Relaxed structures from a DFT study of randomly placed O atoms on N sites in ZrN (Fm-3m); 5.8 per 100 lattice sites, or 12% of the N sites

They can include metastable forms, forms that only their symmetry keeps from distorting, and reference structures, such as a clean host or a free molecule. Many lattices were held, and may come from another functional. Learned potentials proposed many of the starting structures, and made any amorphous part.

A periodic cell (92 N, 12 O and 104 Zr atoms), relaxed in PBEsol with the lattice free:
208
Lattice="6.8434 -9.1089 6.8344 -11.3773 -6.816 -0.0074 4.5577 -6.8394 -11.3963" pbc="T T T"
N -4.521 -15.93 -9.109
N -2.267 -13.67 -9.123
Zr -4.547 -13.644 -9.116
Zr 0.018 -13.645 -9.066
N -4.554 -11.383 -9.114
Zr -2.275 -11.39 -9.127
N 0.004 -11.39 -9.119
Zr 2.286 -11.404 -9.138
Zr 0 -9.182 -9.118
N -2.265 -9.099 -9.128
N 2.276 -9.105 -9.11
Zr 4.567 -9.124 -9.121
Zr 2.347 -6.816 -9.118
N 4.565 -6.843 -9.112
Zr 0.084 -15.954 -6.852
N 2.306 -15.939 -6.857
Zr 2.295 -13.66 -6.855
Zr 6.793 -13.67 -6.856
Zr -2.272 -13.608 -6.852
Zr -4.487 -11.386 -6.851
Zr -2.272 -9.114 -6.85
N 2.283 -6.835 -6.855
Zr 2.213 -4.564 -6.851
Zr -2.249 -18.219 -6.845
N 0.019 -18.23 -6.822
O -2.255 -15.952 -6.842
Zr -4.593 -15.932 -6.846
N -4.543 -13.661 -6.844
N 0.014 -13.671 -6.837
N 4.566 -13.655 -6.845
O -6.822 -11.351 -6.848
N -2.265 -11.385 -6.838
Zr 0.002 -11.38 -6.835
N 2.284 -11.384 -6.849
Zr 4.572 -11.383 -6.827
N 6.852 -11.386 -6.845
N -4.556 -9.113 -6.84
N 0.011 -9.101 -6.834
Zr 2.287 -9.108 -6.846
N 4.56 -9.118 -6.831
Zr 4.566 -6.89 -6.827
Zr 0.01 -6.833 -6.764
O 0.008 -20.49 -4.59
N -2.252 -18.221 -4.572
N 2.287 -18.218 -4.568
Zr 4.572 -18.218 -4.567
N 6.849 -18.211 -4.569
Zr 0.012 -18.14 -4.565
Zr 6.869 -15.959 -4.633
N -4.536 -15.926 -4.58
N 0.004 -15.932 -4.58
Zr 2.289 -15.94 -4.565
Zr -4.544 -13.655 -4.576
N -2.268 -13.667 -4.576
Zr 0.013 -13.682 -4.568
N 2.304 -13.66 -4.576
Zr 4.583 -13.67 -4.561
N 6.841 -13.681 -4.573
N -4.552 -11.383 -4.587
Zr -2.277 -11.386 -4.556
N 0.006 -11.397 -4.563
Zr 2.29 -11.385 -4.561
N 4.569 -11.384 -4.552
Zr 6.855 -11.39 -4.573
N -6.823 -9.101 -4.572
Zr -4.55 -9.109 -4.564
N -2.275 -9.098 -4.557
N 2.289 -9.104 -4.56
N -4.547 -6.825 -4.568
Zr -2.272 -6.817 -4.622
N 0.005 -6.829 -4.559
Zr 2.286 -6.825 -4.623
N 4.558 -6.832 -4.553
N 2.289 -4.557 -4.577
Zr 2.354 -20.491 -4.547
Zr -2.267 -15.941 -4.497
N 4.581 -15.942 -4.548
N 9.139 -15.939 -4.548
Zr 9.055 -13.673 -4.478
Zr -6.82 -11.387 -4.495
Zr 0.008 -9.105 -4.543
Zr 4.565 -9.097 -4.545
Zr 0.003 -4.55 -4.544
Zr -4.606 -6.816 -2.359
Zr 0.014 -20.488 -2.305
Zr -2.249 -18.221 -2.297
N 0.025 -18.216 -2.289
Zr 2.298 -18.229 -2.283
O 6.839 -15.951 -2.271
Zr -4.542 -15.944 -2.3
N -2.251 -15.929 -2.279
Zr 0.034 -15.939 -2.299
N 2.296 -15.929 -2.276
Zr 4.5 -15.935 -2.289
N -4.545 -13.659 -2.278
N 4.573 -13.667 -2.286
N 9.12 -13.665 -2.262
Zr -2.273 -13.637 -2.292
N 0.004 -13.649 -2.29
Zr 2.287 -13.637 -2.286
Zr 6.853 -13.604 -2.295
N -6.836 -11.384 -2.281
Zr -4.55 -11.368 -2.309
N -2.257 -11.373 -2.274
Zr 0.02 -11.367 -2.343
N 2.282 -11.39 -2.274
Zr 4.553 -11.389 -2.283
N 6.839 -11.391 -2.279
Zr -2.258 -9.161 -2.268
Zr 2.275 -9.177 -2.271
N -9.093 -9.092 -2.284
Zr -6.824 -9.103 -2.285
N -4.541 -9.082 -2.281
N 0.011 -9.1 -2.303
N 4.554 -9.11 -2.274
N -6.821 -6.828 -2.271
O -2.295 -6.826 -2.281
Zr -0.016 -6.832 -2.347
O 2.269 -6.837 -2.268
Zr 4.622 -6.836 -2.289
Zr -2.262 -4.555 -2.272
N 0.008 -4.556 -2.279
Zr 2.264 -4.497 -2.289
Zr 0.064 -2.281 -2.295
Zr -0.01 -9.085 -0.086
N -2.257 -18.21 -0.023
Zr 0.015 -18.125 -0.015
N 4.581 -15.955 -0.027
N -4.542 -15.922 -0.005
Zr -2.264 -15.931 -0.021
N 0.017 -15.925 -0.012
Zr 2.298 -15.935 0.01
Zr -4.539 -13.653 0.017
Zr 0.011 -13.731 -0.016
Zr 4.575 -13.676 -0.006
N 6.84 -13.668 -0.005
N -2.264 -13.641 -0.011
N 2.292 -13.645 -0.002
Zr -6.821 -11.365 -0.017
N -4.541 -11.38 -0.007
Zr -2.318 -11.354 -0.003
O 0.01 -11.384 -0.002
Zr 2.341 -11.363 0.007
N 4.57 -11.39 -0.017
Zr 6.844 -11.381 0.011
Zr -4.52 -9.155 -0.006
Zr -9.088 -9.1 0.011
N -6.8 -9.088 -0.018
N -2.267 -9.096 -0.007
N 2.264 -9.104 0.009
Zr 4.548 -9.104 -0.006
N -9.107 -6.817 -0.005
Zr -6.885 -6.823 0.008
O -4.524 -6.818 -0.022
O 0.033 -6.805 -0.019
N 4.561 -6.828 -0.013
N -6.815 -4.551 -0.009
N -2.281 -4.558 -0.006
N 2.27 -4.578 -0.005
Zr -4.541 -4.48 -0.012
Zr -0.011 -4.487 -0.02
N -0.005 -2.285 -0.018
Zr 0.001 -0.075 -0.004
Zr -2.24 -6.838 0.066
Zr 2.335 -6.85 0.079
Zr -2.287 -2.269 0.07
Zr 4.552 -11.39 2.214
Zr -6.808 -9.104 2.21
Zr 4.551 -6.832 2.227
Zr -2.25 -18.218 2.256
Zr -4.548 -15.93 2.287
N -2.271 -15.933 2.251
Zr 0.016 -15.915 2.28
N -4.541 -13.652 2.277
N 0.018 -13.653 2.26
N 4.571 -13.657 2.276
Zr -2.257 -13.645 2.265
Zr 2.295 -13.647 2.281
N -6.81 -11.373 2.267
Zr -4.537 -11.368 2.297
N -2.246 -11.37 2.26
Zr 0.02 -11.441 2.335
N 2.28 -11.376 2.273
N 6.838 -11.386 2.282
N -4.554 -9.081 2.268
Zr -2.328 -9.1 2.25
O 0.013 -9.114 2.26
Zr 2.359 -9.11 2.282
N 4.575 -9.114 2.282
N -2.26 -6.837 2.289
Zr 0.008 -6.769 2.311
N 2.277 -6.838 2.289
N 0.011 -4.553 2.276
Zr 2.293 -4.56 2.283
Zr -2.253 -15.935 4.541
Zr -4.472 -13.65 4.48
Zr 0.015 -13.657 4.545
Zr -2.269 -11.381 4.543
Zr 2.235 -11.392 4.541
N 2.281 -9.114 4.542
N -4.529 -15.923 4.554
N -2.257 -13.661 4.56
N 2.294 -13.665 4.554
N 0.005 -11.377 4.558
O 4.576 -11.374 4.562
Zr 0.01 -9.098 4.614
Zr 4.567 -9.098 4.573
O 4.583 -6.832 4.582

A periodic cell (92 N, 12 O and 104 Zr atoms), relaxed in PBEsol with the lattice free:
208
Lattice="-11.3734 0.0005 -6.8147 -4.562 9.1202 9.1067 4.5633 9.1245 -9.1103" pbc="T T T"
N -6.807 9.124 -13.654
Zr -4.524 9.129 -13.647
Zr -4.546 6.834 -11.379
Zr -9.031 6.88 -11.359
N -6.807 6.856 -11.374
Zr -6.816 9.124 -11.379
N -4.536 9.124 -11.376
Zr -2.263 9.125 -11.378
N 0.007 9.112 -11.383
N -6.82 11.408 -11.383
Zr -4.541 11.407 -11.367
Zr -2.276 11.407 -9.167
N -6.79 4.544 -9.097
Zr -9.022 4.57 -9.054
N -9.112 6.84 -9.099
Zr -6.842 6.83 -9.092
Zr -2.263 6.845 -9.105
N -4.552 6.851 -9.098
Zr -9.041 9.103 -9.1
N -6.818 9.125 -9.096
Zr -4.547 9.128 -9.101
N -2.273 9.13 -9.094
Zr 0.003 9.132 -9.099
N 2.286 9.127 -9.106
N -9.088 11.392 -9.084
Zr -6.818 11.414 -9.108
N -4.547 11.4 -9.093
Zr -9.102 13.676 -9.095
N -6.828 13.695 -9.11
Zr 0.006 6.899 -6.89
Zr -2.271 13.749 -6.876
Zr -11.371 0.009 -6.815
Zr -9.098 2.275 -6.838
N -6.807 2.283 -6.811
Zr -11.374 4.569 -6.762
N -9.094 4.56 -6.822
Zr -6.819 4.566 -6.827
N -4.548 4.555 -6.834
Zr -2.317 4.562 -6.816
Zr -9.102 6.848 -6.831
N -6.814 6.844 -6.812
Zr -4.535 6.843 -6.824
N -2.262 6.838 -6.823
N 2.277 6.827 -6.816
Zr -11.37 9.111 -6.758
N -9.099 9.127 -6.823
Zr -6.821 9.116 -6.817
N -4.546 9.131 -6.831
Zr -2.27 9.07 -6.81
N 0.003 9.132 -6.835
Zr 2.28 9.109 -6.828
Zr -9.091 11.401 -6.808
N -6.828 11.4 -6.83
Zr -4.607 11.417 -6.822
O -2.274 11.411 -6.831
Zr 0.067 11.403 -6.815
N 2.296 11.397 -6.84
N -9.087 13.688 -6.822
Zr -6.801 13.69 -6.829
N -4.527 13.692 -6.803
N -11.364 15.965 -6.818
Zr -9.09 15.964 -6.824
N -6.82 15.963 -6.815
Zr -9.093 4.559 -4.551
Zr -4.522 4.552 -4.554
N -2.289 4.56 -4.552
O 2.217 4.56 -4.579
Zr -11.368 6.841 -4.555
O 0.022 6.885 -4.581
Zr -4.533 9.146 -4.556
N 2.271 9.109 -4.554
Zr -0.008 9.193 -4.611
Zr -2.254 11.337 -4.552
Zr -11.397 11.404 -4.601
Zr 2.268 11.395 -4.552
Zr 0.056 13.666 -4.563
N -9.1 15.973 -4.552
Zr -11.378 2.276 -4.546
N -9.109 2.284 -4.544
Zr -6.833 2.273 -4.536
N -4.546 2.275 -4.547
N -11.38 4.56 -4.547
N -6.807 4.559 -4.539
Zr -0.086 4.608 -4.518
N -9.089 6.835 -4.544
Zr -6.824 6.835 -4.545
N -4.557 6.849 -4.544
Zr -2.315 6.842 -4.542
N -11.369 9.12 -4.533
Zr -9.1 9.116 -4.54
N -6.819 9.114 -4.546
N -2.267 9.104 -4.545
N -9.101 11.397 -4.543
Zr -6.807 11.404 -4.549
N -4.523 11.404 -4.546
N 0.002 11.409 -4.547
Zr -4.61 13.609 -4.545
N -11.356 13.683 -4.537
Zr -9.099 13.687 -4.539
N -6.829 13.694 -4.547
O -2.288 13.689 -4.541
O -4.529 15.941 -4.533
Zr -11.375 15.965 -4.548
Zr -6.873 15.976 -4.549
N -6.821 2.282 -2.272
Zr -4.534 2.269 -2.271
N -2.25 2.286 -2.279
O 0.019 4.533 -2.253
N -13.651 4.568 -2.262
Zr -11.379 4.565 -2.278
N -9.105 4.567 -2.271
Zr -6.831 4.562 -2.256
N -4.56 4.559 -2.266
Zr -2.319 4.577 -2.286
N -11.388 6.835 -2.27
N -6.821 6.835 -2.271
Zr -4.541 6.845 -2.267
N -2.273 6.84 -2.268
Zr 0.003 6.814 -2.252
Zr -9.101 6.856 -2.262
N -13.65 9.124 -2.266
Zr -11.373 9.065 -2.273
N -9.097 9.134 -2.26
Zr -6.824 9.11 -2.27
N -4.548 9.126 -2.274
Zr -2.325 9.053 -2.29
O -0.001 9.117 -2.274
Zr -13.618 11.349 -2.271
O -11.333 11.397 -2.258
Zr -9.028 11.396 -2.338
N -6.841 11.398 -2.261
Zr -4.628 11.411 -2.268
O -2.287 11.392 -2.269
Zr 0.055 11.471 -2.288
Zr -11.359 13.739 -2.258
N -9.119 13.665 -2.262
Zr -6.827 13.691 -2.262
N -4.539 13.689 -2.286
N 0.003 13.695 -2.285
N -6.829 15.971 -2.28
N -2.282 15.965 -2.281
Zr 0.003 15.965 -2.278
Zr 0.015 2.214 -2.223
Zr -2.266 13.741 -2.21
Zr -4.553 15.961 -2.198
Zr -4.568 13.679 -0.05
N -4.56 2.282 0.013
Zr -2.278 2.284 -0.01
N -0.005 2.288 -0.001
Zr -9.104 4.555 0.022
N -6.82 4.559 0.012
Zr -4.547 4.554 0.02
N -2.273 4.562 -0.007
N -13.656 6.843 0.014
Zr -11.383 6.85 0.019
N -9.107 6.835 0.006
Zr -6.828 6.838 0.01
N -4.55 6.837 0.002
Zr -2.274 6.84 -0.003
N -0.004 6.839 -0.012
Zr -13.642 9.142 0.015
N -11.369 9.132 -0.003
Zr -9.108 9.066 0.01
N -6.835 9.125 0.004
Zr -4.554 9.124 0.008
N -2.272 9.121 -0.021
N -13.685 11.423 -0.006
O -9.132 11.408 -0.01
Zr -6.774 11.407 0.026
N -4.542 11.399 -0.001
N 0.003 11.388 -0.026
Zr -9.111 13.748 0.002
N -6.849 13.684 0.018
N -2.281 13.681 0
Zr 0 13.673 -0.005
N -4.545 15.969 0.01
Zr -2.269 15.963 0.004
Zr -11.469 11.4 0.069
Zr -2.276 11.4 0.075
Zr -9.111 6.84 2.232
Zr -4.567 11.35 2.227
Zr -2.202 13.68 2.213
N -4.572 4.558 2.282
Zr -2.296 4.561 2.271
N -6.84 6.847 2.289
Zr -4.559 6.842 2.278
N -2.273 6.848 2.276
N -13.657 9.111 2.297
Zr -11.377 9.116 2.281
N -9.111 9.116 2.281
Zr -6.839 9.118 2.284
N -4.551 9.121 2.282
Zr -2.271 9.138 2.268
Zr -9.082 11.391 2.33
N -6.819 11.402 2.286
N -2.306 11.419 2.295
O -4.528 13.685 2.309
N -4.554 6.833 4.554
Zr -6.767 6.899 4.558
Zr -2.296 6.86 4.552
N -11.379 9.118 4.56
N -6.837 9.124 4.559
Zr -4.559 9.079 4.559
Zr -9.109 9.165 4.554
Zr -6.867 11.402 4.555
O -4.516 11.44 4.553
Zr -6.841 9.11 6.83
N -4.554 9.111 6.836

A periodic cell (92 N, 12 O and 104 Zr atoms), relaxed in PBEsol with the lattice free:
208
Lattice="0.0001 -9.0952 9.0954 -4.5596 9.1185 9.1187 -13.6792 -2.2796 -2.2798" pbc="T T T"
Zr -13.658 -4.494 0
N -13.675 -2.26 0.003
Zr -11.398 -2.269 -0.012
N -9.122 -2.279 -0.009
Zr -6.835 -2.285 0.005
Zr -9.178 -0.075 0.007
Zr -13.67 0.012 0.061
Zr -4.485 -0.011 0.059
Zr -13.666 -6.829 2.323
N -13.682 -4.555 2.272
N -9.098 -4.555 2.265
Zr -6.825 -4.554 2.326
Zr -11.393 -4.547 2.275
Zr -13.687 -2.277 2.28
N -11.406 -2.271 2.279
Zr -9.116 -2.269 2.273
N -6.838 -2.281 2.267
Zr -4.556 -2.275 2.271
N -2.254 -2.285 2.275
N -13.668 0.009 2.282
Zr -11.39 -0.048 2.269
N -9.124 0.021 2.269
Zr -6.851 -0.004 2.339
N -4.564 0.006 2.273
Zr -2.28 -0.004 2.271
Zr -9.049 2.285 2.345
Zr -11.41 -6.832 4.549
N -9.118 -6.821 4.546
Zr -13.699 -4.551 4.546
N -6.836 -4.534 4.545
Zr -4.551 -4.549 4.549
N -2.263 -4.545 4.54
N -13.685 -2.274 4.547
Zr -6.834 -2.257 4.484
Zr -2.283 -2.273 4.544
Zr -13.694 0.007 4.55
N -11.412 0.01 4.544
Zr -9.117 0.006 4.548
Zr -4.552 0.005 4.544
N -13.673 2.284 4.548
Zr -6.843 2.276 4.491
Zr -2.278 2.278 4.546
N -13.685 -6.826 4.556
N -11.412 -4.543 4.553
Zr -9.121 -4.541 4.55
Zr -11.385 -2.259 4.563
N -9.1 -2.272 4.557
N -4.566 -2.274 4.559
N -15.952 0.009 4.551
N -6.833 0.008 4.566
N -2.279 0.003 4.558
Zr -15.962 2.286 4.57
Zr -11.387 2.273 4.608
N -9.111 2.285 4.56
N -4.566 2.283 4.573
N -11.398 4.554 4.558
N -6.822 4.55 4.568
Zr -4.552 4.557 4.573
N -2.287 4.557 4.566
O -13.681 -9.101 6.808
Zr -11.316 -9.091 6.827
N -9.122 -9.091 6.819
Zr -13.676 -6.757 6.829
N -11.403 -6.833 6.81
Zr -9.123 -6.803 6.765
N -6.838 -6.842 6.828
Zr -4.552 -6.761 6.822
N -2.281 -6.841 6.823
Zr -11.393 -4.559 6.778
Zr -6.854 -4.618 6.818
Zr -2.281 -4.563 6.818
N -13.67 -4.532 6.831
N -9.124 -4.527 6.827
N -4.566 -4.527 6.824
N -15.942 -2.269 6.837
Zr -13.666 -2.269 6.771
N -11.413 -2.282 6.838
Zr -9.196 -2.265 6.83
O -6.842 -2.269 6.819
Zr -4.486 -2.266 6.831
N -2.275 -2.273 6.825
Zr -15.965 0.01 6.84
N -13.675 -0.001 6.826
Zr -11.392 0.006 6.824
N -9.101 0.01 6.83
Zr -6.829 0.011 6.822
N -4.57 -0.002 6.816
Zr -2.303 0.013 6.842
N -15.962 2.287 6.842
Zr -13.687 2.274 6.78
N -11.418 2.3 6.842
Zr -9.186 2.287 6.819
O -6.828 2.287 6.83
Zr -4.488 2.268 6.844
N -13.668 4.544 6.848
N -9.126 4.548 6.837
N -4.568 4.548 6.829
Zr -15.951 4.558 6.845
Zr -11.4 4.583 6.764
Zr -6.848 4.629 6.843
Zr -13.674 6.827 6.829
Zr -9.124 6.771 6.845
Zr -4.56 6.837 6.84
Zr -11.477 -6.863 9.028
Zr -4.559 4.568 9.048
N -11.408 -9.092 9.094
O -6.824 -9.098 9.088
N -2.274 -9.089 9.092
N -13.686 -6.836 9.098
O -9.138 -6.835 9.112
Zr -6.776 -6.75 9.101
N -4.571 -6.833 9.098
Zr -2.362 -6.819 9.095
Zr -13.735 -4.619 9.103
N -15.953 -4.531 9.104
O -11.399 -4.53 9.127
Zr -9.053 -4.499 9.095
N -6.829 -4.525 9.095
Zr -4.573 -4.548 9.101
N -2.285 -4.549 9.093
Zr -16.017 -2.252 9.102
O -13.672 -2.272 9.108
N -9.102 -2.267 9.1
N -4.572 -2.26 9.098
Zr -2.281 -2.264 9.111
Zr -11.331 -2.189 9.101
N -15.959 0.009 9.111
Zr -13.703 0.03 9.104
N -11.406 0.009 9.111
Zr -9.111 0.007 9.115
N -6.832 -0.001 9.094
Zr -4.557 0.025 9.093
Zr -11.326 2.203 9.106
Zr -15.938 2.274 9.109
O -13.651 2.323 9.118
N -9.111 2.291 9.095
N -4.58 2.302 9.113
O -11.419 4.539 9.103
N -15.971 4.563 9.119
Zr -13.76 4.645 9.117
Zr -9.053 4.573 9.112
N -6.824 4.557 9.117
N -9.129 6.847 9.11
Zr -6.854 6.842 9.119
N -4.565 6.832 9.122
Zr -4.586 9.051 9.122
Zr -6.844 -2.273 9.169
Zr -6.85 2.28 9.174
O -11.377 -6.803 11.347
Zr -13.737 -6.804 11.372
N -6.831 -6.826 11.362
Zr -4.568 -6.81 11.378
N -2.276 -6.819 11.363
N -9.146 -4.554 11.363
Zr -15.943 -4.537 11.373
N -13.665 -4.531 11.369
Zr -6.856 -4.543 11.379
N -4.548 -4.531 11.389
Zr -2.25 -4.538 11.373
N -15.956 -2.257 11.375
Zr -13.68 -2.264 11.44
N -11.408 -2.26 11.376
Zr -9.126 -2.279 11.379
N -6.827 -2.258 11.384
Zr -4.539 -2.26 11.375
Zr -15.953 0.024 11.377
N -13.678 0.011 11.376
Zr -11.404 0.01 11.397
N -9.112 0.007 11.393
Zr -6.826 0.026 11.379
N -4.557 0.008 11.383
Zr -4.537 2.236 11.391
N -15.964 2.299 11.388
Zr -13.696 2.289 11.448
N -11.418 2.292 11.375
Zr -9.123 2.296 11.38
N -6.823 2.303 11.393
N -9.131 4.57 11.389
Zr -6.914 4.566 11.387
O -4.555 4.573 11.392
Zr -11.405 -4.476 11.454
Zr -9.104 -4.533 13.649
Zr -6.844 -2.259 13.648
Zr -9.11 0.02 13.605
N -15.967 -4.532 13.657
Zr -13.691 -4.534 13.651
Zr -15.982 -2.257 13.655
N -13.693 -2.259 13.657
Zr -11.392 -2.26 13.664
N -4.555 -2.26 13.656
N -9.117 -2.248 13.666
N -15.98 0.011 13.667
Zr -13.686 0.014 13.651
N -11.393 0.017 13.666
N -6.844 0.016 13.661
Zr -4.562 0.021 13.671
Zr -11.383 2.295 13.664
N -9.118 2.286 13.663
Zr -6.849 2.296 13.661
N -4.562 2.298 13.651
N -15.981 -2.248 15.926
N -11.39 -2.229 15.946
N -6.843 -2.25 15.927
Zr -11.491 0.032 15.879
O -9.15 0.017 15.944
Zr -6.783 0.009 15.938
N -4.562 0.024 15.948
Zr -4.576 2.3 15.87
